Relaxed crystal structures

In17ReSe27 (P1), relaxed in r2SCAN+rVV10:
{"group": "P1", "cell": {"a": 11.774, "b": 11.708, "c": 11.758, "alpha": 61.62, "beta": 61.04, "gamma": 61.24}, "sites": [["Re", "1a", 0.1693, 0.1768, 0.8231], ["In", "1a", 0.4819, 0.1579, 0.1647], ["In", "1a", 0.5163, 0.4983, 0.1855], ["In", "1a", 0.8323, 0.4865, 0.4544], ["In", "1a", 0.8364, 0.834, 0.5089], ["In", "1a", 0.1394, 0.8228, 0.8448], ["In", "1a", 0.8427, 0.5066, 0.8711], ["In", "1a", 0.1695, 0.4915, 0.1535], ["In", "1a", 0.2063, 0.8447, 0.1705], ["In", "1a", 0.4789, 0.8045, 0.5003], ["In", "1a", 0.5054, 0.1869, 0.5206], ["In", "1a", 0.8285, 0.1599, 0.823], ["In", "1a", 0.5164, 0.8514, 0.8302], ["In", "1a", 0.7877, 0.8292, 0.1576], ["In", "1a", 0.8564, 0.1564, 0.1768], ["In", "1a", 0.1529, 0.1494, 0.506], ["In", "1a", 0.1581, 0.5151, 0.5191], ["In", "1a", 0.5028, 0.4852, 0.8135], ["Se", "1a", 0.0054, 0.0342, -0.0328], ["Se", "1a", 0.34, 0.3351, 0.9921], ["Se", "1a", 0.3264, 0.0252, -0.0303], ["Se", "1a", 0.3497, 0.346, 0.3044], ["Se", "1a", 0.6491, 0.658, 0.3315], ["Se", "1a", 0.6812, 0.3224, 0.3292], ["Se", "1a", 0.6311, 0.7035, 0.6576], ["Se", "1a", 0.9998, 0.9899, 0.6722], ["Se", "1a", -0.0183, 0.6699, 0.6809], ["Se", "1a", 0.668, 0.3704, -0.0337], ["Se", "1a", 0.9852, 0.6638, 1.0196], ["Se", "1a", 0.0204, 0.3102, -0.0078], ["Se", "1a", -0.0184, 0.6441, 0.3653], ["Se", "1a", 0.334, 0.9935, 0.3424], ["Se", "1a", 0.3332, 0.6564, 0.3461], ["Se", "1a", 0.3257, 0.0379, 0.6561], ["Se", "1a", 0.6842, 0.3332, 0.6518], ["Se", "1a", 0.6787, 0.0036, 0.6579], ["Se", "1a", 0.2981, 0.6968, 0.0081], ["Se", "1a", 0.6542, 1.0179, 0.9872], ["Se", "1a", 0.6488, 0.6782, 0.0102], ["Se", "1a", 0.6867, -0.0002, 0.3008], ["Se", "1a", 1.0248, 0.3158, 0.3213], ["Se", "1a", 0.009, -0.0204, 0.3368], ["Se", "1a", 0.0214, 0.3217, 0.6678], ["Se", "1a", 0.318, 0.6595, 0.6883], ["Se", "1a", 0.3117, 0.3353, 0.6816]]}

In17NbSe27 (P1), relaxed in r2SCAN+rVV10:
{"group": "P1", "cell": {"a": 11.79, "b": 11.708, "c": 11.709, "alpha": 60.99, "beta": 61.1, "gamma": 60.84}, "sites": [["Nb", "1a", 0.1555, 0.1953, 0.8572], ["In", "1a", 0.4889, 0.1555, 0.1599], ["In", "1a", 0.5103, 0.5122, 0.181], ["In", "1a", 0.8095, 0.4917, 0.4874], ["In", "1a", 0.8417, 0.8457, 0.5091], ["In", "1a", 0.163, 0.8221, 0.8229], ["In", "1a", 0.8348, 0.5187, 0.8361], ["In", "1a", 0.1552, 0.4906, 0.1624], ["In", "1a", 0.1733, 0.8439, 0.1771], ["In", "1a", 0.4806, 0.824, 0.4875], ["In", "1a", 0.5062, 0.1787, 0.5112], ["In", "1a", 0.8339, 0.1565, 0.8255], ["In", "1a", 0.5055, 0.8477, 0.8448], ["In", "1a", 0.8142, 0.8184, 0.1611], ["In", "1a", 0.8352, 0.1729, 0.1824], ["In", "1a", 0.1611, 0.1488, 0.4968], ["In", "1a", 0.1735, 0.5137, 0.5071], ["In", "1a", 0.4886, 0.4965, 0.8186], ["Se", "1a", 0.0361, 0.0051, -0.0268], ["Se", "1a", 0.3334, 0.3386, 1.0007], ["Se", "1a", 0.3226, 0.0157, -0.009], ["Se", "1a", 0.3635, 0.3245, 0.3175], ["Se", "1a", 0.6553, 0.6655, 0.3296], ["Se", "1a", 0.6697, 0.333, 0.3387], ["Se", "1a", 0.6956, 0.6539, 0.6444], ["Se", "1a", 1.0009, 0.9961, 0.668], ["Se", "1a", -0.001, 0.6683, 0.6693], ["Se", "1a", 0.7028, 0.3256, -0.0128], ["Se", "1a", 1.0008, 0.6699, 1], ["Se", "1a", 0.0091, 0.3381, 0.0022], ["Se", "1a", 0.0247, 0.6592, 0.3171], ["Se", "1a", 0.3281, 1.0025, 0.3261], ["Se", "1a", 0.3337, 0.6712, 0.3347], ["Se", "1a", 0.3607, -0.0089, 0.6444], ["Se", "1a", 0.6663, 0.3267, 0.6742], ["Se", "1a", 0.6656, 0.0008, 0.6685], ["Se", "1a", 0.3613, 0.666, -0.0239], ["Se", "1a", 0.668, 1.0057, 0.9956], ["Se", "1a", 0.6679, 0.6701, 0.0009], ["Se", "1a", 0.6945, -0.0155, 0.3172], ["Se", "1a", 1.0008, 0.3314, 0.3407], ["Se", "1a", -0.0004, 0.0045, 0.3333], ["Se", "1a", 0.0363, 0.3119, 0.6658], ["Se", "1a", 0.3287, 0.6636, 0.6631], ["Se", "1a", 0.3236, 0.3268, 0.6785]]}

In17NbSe27 (P1), relaxed in r2SCAN:
{"group": "P1", "cell": {"a": 12.097, "b": 11.96, "c": 11.985, "alpha": 60.02, "beta": 60.03, "gamma": 59.68}, "sites": [["Nb", "1a", 0.1554, 0.1962, 0.8572], ["In", "1a", 0.4908, 0.1604, 0.1608], ["In", "1a", 0.5154, 0.5082, 0.1896], ["In", "1a", 0.8087, 0.4913, 0.4932], ["In", "1a", 0.8421, 0.8441, 0.507], ["In", "1a", 0.1669, 0.8188, 0.8311], ["In", "1a", 0.8343, 0.5184, 0.8341], ["In", "1a", 0.1567, 0.4897, 0.1698], ["In", "1a", 0.1757, 0.8425, 0.1761], ["In", "1a", 0.4773, 0.8266, 0.4868], ["In", "1a", 0.5059, 0.178, 0.5104], ["In", "1a", 0.8404, 0.1584, 0.8312], ["In", "1a", 0.5037, 0.8476, 0.8455], ["In", "1a", 0.8151, 0.8211, 0.1645], ["In", "1a", 0.8381, 0.1703, 0.1818], ["In", "1a", 0.1629, 0.1443, 0.507], ["In", "1a", 0.174, 0.514, 0.5062], ["In", "1a", 0.4895, 0.5014, 0.8181], ["Se", "1a", 0.0421, 0.0072, -0.0288], ["Se", "1a", 0.3363, 0.3454, 1.0042], ["Se", "1a", 0.3212, 0.015, -0.0123], ["Se", "1a", 0.375, 0.3291, 0.3094], ["Se", "1a", 0.6598, 0.6683, 0.334], ["Se", "1a", 0.6733, 0.3251, 0.3416], ["Se", "1a", 0.7026, 0.6509, 0.6429], ["Se", "1a", 1.0056, 0.9952, 0.6783], ["Se", "1a", -0.0041, 0.6664, 0.6676], ["Se", "1a", 0.7099, 0.3253, -0.0124], ["Se", "1a", 1.0042, 0.6716, 1.0085], ["Se", "1a", 0.0082, 0.3372, -0.0002], ["Se", "1a", 0.0345, 0.6579, 0.3155], ["Se", "1a", 0.3302, 1.0112, 0.3263], ["Se", "1a", 0.3334, 0.6706, 0.3339], ["Se", "1a", 0.3685, -0.0063, 0.6331], ["Se", "1a", 0.6715, 0.3267, 0.6828], ["Se", "1a", 0.6626, -0.0043, 0.6669], ["Se", "1a", 0.3636, 0.674, -0.0335], ["Se", "1a", 0.6732, 1.0114, 0.9997], ["Se", "1a", 0.6643, 0.6665, -0.0003], ["Se", "1a", 0.7034, -0.0171, 0.3147], ["Se", "1a", 1.0059, 0.3323, 0.3506], ["Se", "1a", -0.0006, 0.0004, 0.3321], ["Se", "1a", 0.043, 0.3094, 0.6667], ["Se", "1a", 0.3306, 0.6673, 0.6656], ["Se", "1a", 0.3224, 0.3243, 0.6756]]}

In17TcSe27 (P1), relaxed in r2SCAN+rVV10:
{"group": "P1", "cell": {"a": 11.737, "b": 11.797, "c": 11.753, "alpha": 60.7, "beta": 61.9, "gamma": 60.27}, "sites": [["Tc", "1a", 0.1752, 0.1725, 0.8175], ["In", "1a", 0.4907, 0.1494, 0.1644], ["In", "1a", 0.5094, 0.5157, 0.1797], ["In", "1a", 0.8198, 0.4856, 0.4945], ["In", "1a", 0.8296, 0.8596, 0.5035], ["In", "1a", 0.1561, 0.8196, 0.8288], ["In", "1a", 0.8536, 0.5017, 0.8446], ["In", "1a", 0.1544, 0.4843, 0.1653], ["In", "1a", 0.1709, 0.8517, 0.1708], ["In", "1a", 0.4938, 0.7902, 0.4865], ["In", "1a", 0.493, 0.1988, 0.5134], ["In", "1a", 0.8219, 0.1501, 0.8307], ["In", "1a", 0.51, 0.8433, 0.8457], ["In", "1a", 0.8181, 0.8155, 0.1587], ["In", "1a", 0.8451, 0.1793, 0.1739], ["In", "1a", 0.1524, 0.1462, 0.5052], ["In", "1a", 0.1691, 0.5254, 0.5087], ["In", "1a", 0.4856, 0.4815, 0.8309], ["Se", "1a", 0.0361, 0.0077, -0.0408], ["Se", "1a", 0.3281, 0.3315, 1.0053], ["Se", "1a", 0.3185, 0.0158, -0.0208], ["Se", "1a", 0.3735, 0.3356, 0.2961], ["Se", "1a", 0.6727, 0.6514, 0.3187], ["Se", "1a", 0.6737, 0.3296, 0.335], ["Se", "1a", 0.682, 0.6894, 0.6149], ["Se", "1a", 0.9923, 0.9986, 0.6686], ["Se", "1a", -0.0151, 0.6764, 0.6683], ["Se", "1a", 0.7012, 0.3394, -0.0402], ["Se", "1a", 0.9998, 0.6659, 0.9981], ["Se", "1a", 0.0248, 0.307, -0.0138], ["Se", "1a", 0.0328, 0.6658, 0.3], ["Se", "1a", 0.3356, 0.9964, 0.3395], ["Se", "1a", 0.3345, 0.6732, 0.3309], ["Se", "1a", 0.3318, 0.0316, 0.6489], ["Se", "1a", 0.6628, 0.3346, 0.6659], ["Se", "1a", 0.6568, 0.0051, 0.6672], ["Se", "1a", 0.3688, 0.6699, -0.0407], ["Se", "1a", 0.6591, 1.0031, 0.997], ["Se", "1a", 0.6742, 0.66, -0.0001], ["Se", "1a", 0.7066, 0.0019, 0.2879], ["Se", "1a", 1.0018, 0.3288, 0.3382], ["Se", "1a", 0.0019, -0.0024, 0.3379], ["Se", "1a", 0.0306, 0.3398, 0.6413], ["Se", "1a", 0.3224, 0.6623, 0.6696], ["Se", "1a", 0.3141, 0.3354, 0.6825]]}

In17RuSe27 (P1), relaxed in r2SCAN+rVV10:
{"group": "P1", "cell": {"a": 11.721, "b": 11.773, "c": 11.766, "alpha": 60.73, "beta": 61.92, "gamma": 60.34}, "sites": [["Ru", "1a", 0.1752, 0.1748, 0.8187], ["In", "1a", 0.4897, 0.1532, 0.1631], ["In", "1a", 0.5119, 0.5152, 0.1783], ["In", "1a", 0.8153, 0.485, 0.4947], ["In", "1a", 0.8328, 0.8597, 0.5021], ["In", "1a", 0.1554, 0.8226, 0.8315], ["In", "1a", 0.8477, 0.5076, 0.8424], ["In", "1a", 0.1576, 0.4852, 0.1658], ["In", "1a", 0.1729, 0.852, 0.1725], ["In", "1a", 0.4932, 0.7912, 0.4877], ["In", "1a", 0.497, 0.1985, 0.5172], ["In", "1a", 0.8225, 0.1518, 0.8307], ["In", "1a", 0.509, 0.8468, 0.8429], ["In", "1a", 0.8179, 0.8165, 0.1606], ["In", "1a", 0.8516, 0.1748, 0.1737], ["In", "1a", 0.1521, 0.1484, 0.5077], ["In", "1a", 0.1707, 0.5242, 0.5102], ["In", "1a", 0.4846, 0.4808, 0.8316], ["Se", "1a", 0.0346, 0.0157, -0.0425], ["Se", "1a", 0.3256, 0.3315, 1.0047], ["Se", "1a", 0.3162, 0.0186, -0.0222], ["Se", "1a", 0.372, 0.3412, 0.2918], ["Se", "1a", 0.6703, 0.6538, 0.3184], ["Se", "1a", 0.6762, 0.3281, 0.3327], ["Se", "1a", 0.685, 0.6888, 0.613], ["Se", "1a", 0.9937, 0.9987, 0.6694], ["Se", "1a", -0.0133, 0.6758, 0.6681], ["Se", "1a", 0.6945, 0.3467, -0.0435], ["Se", "1a", 1.0003, 0.6671, 1.0005], ["Se", "1a", 0.022, 0.3088, -0.0208], ["Se", "1a", 0.0345, 0.6696, 0.2995], ["Se", "1a", 0.3354, 0.9993, 0.3419], ["Se", "1a", 0.3368, 0.6717, 0.3315], ["Se", "1a", 0.332, 0.038, 0.6517], ["Se", "1a", 0.6616, 0.3321, 0.6662], ["Se", "1a", 0.6629, 0.0023, 0.6688], ["Se", "1a", 0.3663, 0.6747, -0.0415], ["Se", "1a", 0.6592, 1.0044, 0.9986], ["Se", "1a", 0.6724, 0.6639, -0.0007], ["Se", "1a", 0.7071, 0.0034, 0.2886], ["Se", "1a", 1.0023, 0.3311, 0.3389], ["Se", "1a", 0.006, -0.0026, 0.3397], ["Se", "1a", 0.0332, 0.3374, 0.6431], ["Se", "1a", 0.3218, 0.664, 0.6714], ["Se", "1a", 0.3144, 0.3351, 0.6842]]}

PtIn17Se27 (R3), relaxed in r2SCAN+rVV10:
{"group": "R3", "cell": {"a": 11.932, "c": 28.444}, "sites": [["Pt", "3a", 0, 0, 0], ["In", "3a", 0, 0, 0.3309], ["In", "3a", 0, 0, 0.6599], ["In", "9b", 0.0065, 0.6552, 0.3177], ["In", "9b", 0.0177, 0.337, 0.9895], ["In", "9b", 0.2051, 0.4494, 0.1323], ["In", "9b", 0.2138, 0.7732, 0.4531], ["In", "9b", 0.2162, 0.1103, 0.1183], ["Se", "3a", 0, 0, 0.1688], ["Se", "3a", 0, 0, 0.5121], ["Se", "3a", 0, 0, 0.8307], ["Se", "9b", 0.0101, 0.3568, 0.5035], ["Se", "9b", 0.0114, 0.6764, 0.1658], ["Se", "9b", 0.0753, 0.2175, 0.393], ["Se", "9b", 0.0892, 0.8651, 0.7207], ["Se", "9b", 0.0938, 0.1979, 0.0508], ["Se", "9b", 0.1962, 0.0913, 0.9464], ["Se", "9b", 0.209, 0.4455, 0.2773], ["Se", "9b", 0.2099, 0.7581, 0.9452]]}

AuIn17Se27 (P1), relaxed in r2SCAN+rVV10:
{"group": "P1", "cell": {"a": 11.89, "b": 11.741, "c": 11.758, "alpha": 61.01, "beta": 61.84, "gamma": 59.98}, "sites": [["Au", "1a", 0.1547, 0.1688, 0.8457], ["In", "1a", 0.492, 0.1521, 0.1582], ["In", "1a", 0.513, 0.5188, 0.172], ["In", "1a", 0.8095, 0.4944, 0.47], ["In", "1a", 0.8431, 0.846, 0.4997], ["In", "1a", 0.1617, 0.8148, 0.8295], ["In", "1a", 0.8417, 0.5207, 0.8334], ["In", "1a", 0.1598, 0.4836, 0.1639], ["In", "1a", 0.1761, 0.855, 0.1664], ["In", "1a", 0.4816, 0.8275, 0.4787], ["In", "1a", 0.5215, 0.1824, 0.5125], ["In", "1a", 0.8336, 0.1366, 0.8306], ["In", "1a", 0.5092, 0.8525, 0.8371], ["In", "1a", 0.8229, 0.81, 0.1577], ["In", "1a", 0.8463, 0.1862, 0.1665], ["In", "1a", 0.1462, 0.1647, 0.4982], ["In", "1a", 0.2017, 0.5082, 0.5148], ["In", "1a", 0.4987, 0.4816, 0.8262], ["Se", "1a", -0.0489, -0.0105, 0.0494], ["Se", "1a", 0.3345, 0.3379, 0.996], ["Se", "1a", 0.3162, 0.0209, -0.0124], ["Se", "1a", 0.2831, 0.3448, 0.3728], ["Se", "1a", 0.6477, 0.6753, 0.3192], ["Se", "1a", 0.6734, 0.334, 0.3316], ["Se", "1a", 0.6366, 0.656, 0.7097], ["Se", "1a", 1.0065, 0.9928, 0.6638], ["Se", "1a", 0.0034, 0.6644, 0.6616], ["Se", "1a", 0.6272, 0.3311, 0.043], ["Se", "1a", 1.004, 0.6607, 0.9968], ["Se", "1a", 0.0097, 0.3271, -0.012], ["Se", "1a", -0.055, 0.6637, 0.3712], ["Se", "1a", 0.3188, 1.0169, 0.3285], ["Se", "1a", 0.3348, 0.6761, 0.3282], ["Se", "1a", 0.2932, -0.0005, 0.7147], ["Se", "1a", 0.6782, 0.3295, 0.6661], ["Se", "1a", 0.6789, -0.0108, 0.6708], ["Se", "1a", 0.2947, 0.6682, 0.0374], ["Se", "1a", 0.6611, 1.0007, 0.997], ["Se", "1a", 0.6665, 0.6709, 0.0017], ["Se", "1a", 0.6136, 0.0022, 0.3817], ["Se", "1a", 0.9969, 0.3323, 0.3256], ["Se", "1a", -0.0028, -0.0017, 0.3348], ["Se", "1a", -0.0204, 0.3044, 0.7206], ["Se", "1a", 0.3395, 0.6679, 0.6641], ["Se", "1a", 0.3509, 0.3265, 0.6712]]}

In17ZrSe27 (P1), relaxed in r2SCAN+rVV10:
{"group": "P1", "cell": {"a": 11.783, "b": 11.72, "c": 11.747, "alpha": 61.05, "beta": 60.26, "gamma": 61.26}, "sites": [["Zr", "1a", 0.1868, 0.1642, 0.8451], ["In", "1a", 0.4907, 0.162, 0.1558], ["In", "1a", 0.5124, 0.5119, 0.1794], ["In", "1a", 0.816, 0.494, 0.484], ["In", "1a", 0.8406, 0.8405, 0.5159], ["In", "1a", 0.1531, 0.8344, 0.8158], ["In", "1a", 0.8431, 0.5065, 0.8424], ["In", "1a", 0.151, 0.4981, 0.1524], ["In", "1a", 0.1743, 0.8368, 0.1812], ["In", "1a", 0.4937, 0.826, 0.4776], ["In", "1a", 0.5117, 0.176, 0.5115], ["In", "1a", 0.8235, 0.1614, 0.8203], ["In", "1a", 0.5069, 0.8393, 0.8513], ["In", "1a", 0.8174, 0.8231, 0.1565], ["In", "1a", 0.8467, 0.1771, 0.1762], ["In", "1a", 0.1548, 0.1631, 0.4867], ["In", "1a", 0.1759, 0.5049, 0.5084], ["In", "1a", 0.4895, 0.4998, 0.8178], ["Se", "1a", 0.0252, -0.0191, 0.0005], ["Se", "1a", 0.3353, 0.3366, 1.001], ["Se", "1a", 0.3338, 0.0027, 0.0075], ["Se", "1a", 0.3553, 0.307, 0.3457], ["Se", "1a", 0.6632, 0.6598, 0.327], ["Se", "1a", 0.6708, 0.3343, 0.3345], ["Se", "1a", 0.6902, 0.6396, 0.6674], ["Se", "1a", 0.9972, 1.0015, 0.6626], ["Se", "1a", 0.0031, 0.6644, 0.6657], ["Se", "1a", 0.6944, 0.3062, 0.0077], ["Se", "1a", 0.9998, 0.6702, 0.9945], ["Se", "1a", 0.0135, 0.3294, -0.008], ["Se", "1a", 0.0206, 0.6424, 0.3331], ["Se", "1a", 0.3318, 1.0018, 0.3319], ["Se", "1a", 0.3327, 0.6676, 0.3377], ["Se", "1a", 0.3438, -0.0178, 0.683], ["Se", "1a", 0.6635, 0.3308, 0.6696], ["Se", "1a", 0.6639, 0.0005, 0.6704], ["Se", "1a", 0.3593, 0.6441, 0.0052], ["Se", "1a", 0.666, 1.0009, 0.9996], ["Se", "1a", 0.6741, 0.6672, -0.0017], ["Se", "1a", 0.6852, -0.0342, 0.3449], ["Se", "1a", 0.9993, 0.332, 0.3316], ["Se", "1a", -0.0016, 0.0003, 0.3343], ["Se", "1a", 0.0244, 0.3044, 0.675], ["Se", "1a", 0.3341, 0.6712, 0.6633], ["Se", "1a", 0.3317, 0.3316, 0.6747]]}

In17RhSe27 (P1), relaxed in r2SCAN+rVV10:
{"group": "P1", "cell": {"a": 11.802, "b": 11.76, "c": 11.753, "alpha": 60.45, "beta": 61.59, "gamma": 60.45}, "sites": [["Rh", "1a", 0.1515, 0.1716, 0.841], ["In", "1a", 0.4966, 0.1533, 0.1574], ["In", "1a", 0.5119, 0.5157, 0.1767], ["In", "1a", 0.8211, 0.4896, 0.4749], ["In", "1a", 0.8369, 0.8572, 0.4968], ["In", "1a", 0.1625, 0.8249, 0.8239], ["In", "1a", 0.8439, 0.5228, 0.8339], ["In", "1a", 0.1659, 0.4819, 0.1536], ["In", "1a", 0.1838, 0.8503, 0.1709], ["In", "1a", 0.4881, 0.8207, 0.4799], ["In", "1a", 0.5082, 0.175, 0.5188], ["In", "1a", 0.8434, 0.1488, 0.8187], ["In", "1a", 0.5083, 0.8518, 0.8394], ["In", "1a", 0.8206, 0.7909, 0.1589], ["In", "1a", 0.8502, 0.1984, 0.1609], ["In", "1a", 0.1588, 0.1566, 0.4924], ["In", "1a", 0.1845, 0.5031, 0.5174], ["In", "1a", 0.4997, 0.4862, 0.8239], ["Se", "1a", -0.0087, 0.0338, -0.0042], ["Se", "1a", 0.3406, 0.333, 0.9924], ["Se", "1a", 0.3152, 0.0222, -0.0199], ["Se", "1a", 0.2905, 0.3461, 0.3618], ["Se", "1a", 0.647, 0.6575, 0.3315], ["Se", "1a", 0.6655, 0.3287, 0.3419], ["Se", "1a", 0.6362, 0.6642, 0.7043], ["Se", "1a", 1.0038, 0.9974, 0.6595], ["Se", "1a", 0.0012, 0.6747, 0.6516], ["Se", "1a", 0.6302, 0.3357, 0.0403], ["Se", "1a", 1.008, 0.6622, 0.9884], ["Se", "1a", 0.0185, 0.3336, -0.0223], ["Se", "1a", -0.0565, 0.6855, 0.3514], ["Se", "1a", 0.3274, 1.0102, 0.3244], ["Se", "1a", 0.3337, 0.6651, 0.3388], ["Se", "1a", 0.2925, 0.0127, 0.7025], ["Se", "1a", 0.6747, 0.3311, 0.6682], ["Se", "1a", 0.6754, -0.0041, 0.6705], ["Se", "1a", 0.2952, 0.6718, 0.0347], ["Se", "1a", 0.6772, 1, 1.001], ["Se", "1a", 0.6667, 0.6705, 0.0027], ["Se", "1a", 0.619, 0.001, 0.3771], ["Se", "1a", 1.0003, 0.3328, 0.3257], ["Se", "1a", -0.0001, 0.0029, 0.3273], ["Se", "1a", -0.0147, 0.3277, 0.7003], ["Se", "1a", 0.3348, 0.6683, 0.6674], ["Se", "1a", 0.3161, 0.3057, 0.6931]]}

In2Se3 (P1), no spin, relaxed in r2SCAN+rVV10:
{"group": "P1", "cell": {"a": 11.778, "b": 10.406, "c": 10.414, "alpha": 21.88, "beta": 56.91, "gamma": 57.14}, "sites": [["In", "1a", 0.1391, 0.5084, 0.12], ["In", "1a", 0.1515, 0.1716, 0.841], ["In", "1a", 0.4732, 0.8414, 0.4478], ["In", "1a", 0.4852, 0.4656, 0.2158], ["In", "1a", 0.8074, 0.1605, 0.7953], ["In", "1a", 0.8163, 0.9134, 0.4317], ["Se", "1a", 0.2672, 0.0771, 0.6219], ["Se", "1a", 0.3093, 0.3621, 0.9586], ["Se", "1a", 0.3122, 0.6742, 0.3154], ["Se", "1a", 0.603, 0.3183, 0.046], ["Se", "1a", 0.6436, 0.6601, 0.3235], ["Se", "1a", 0.6467, 0.9649, 0.6887], ["Se", "1a", 0.9375, 0.7532, 0.2737], ["Se", "1a", 0.9775, 0.0111, 0.6386], ["Se", "1a", 0.9776, 0.3962, 0.9236]]}
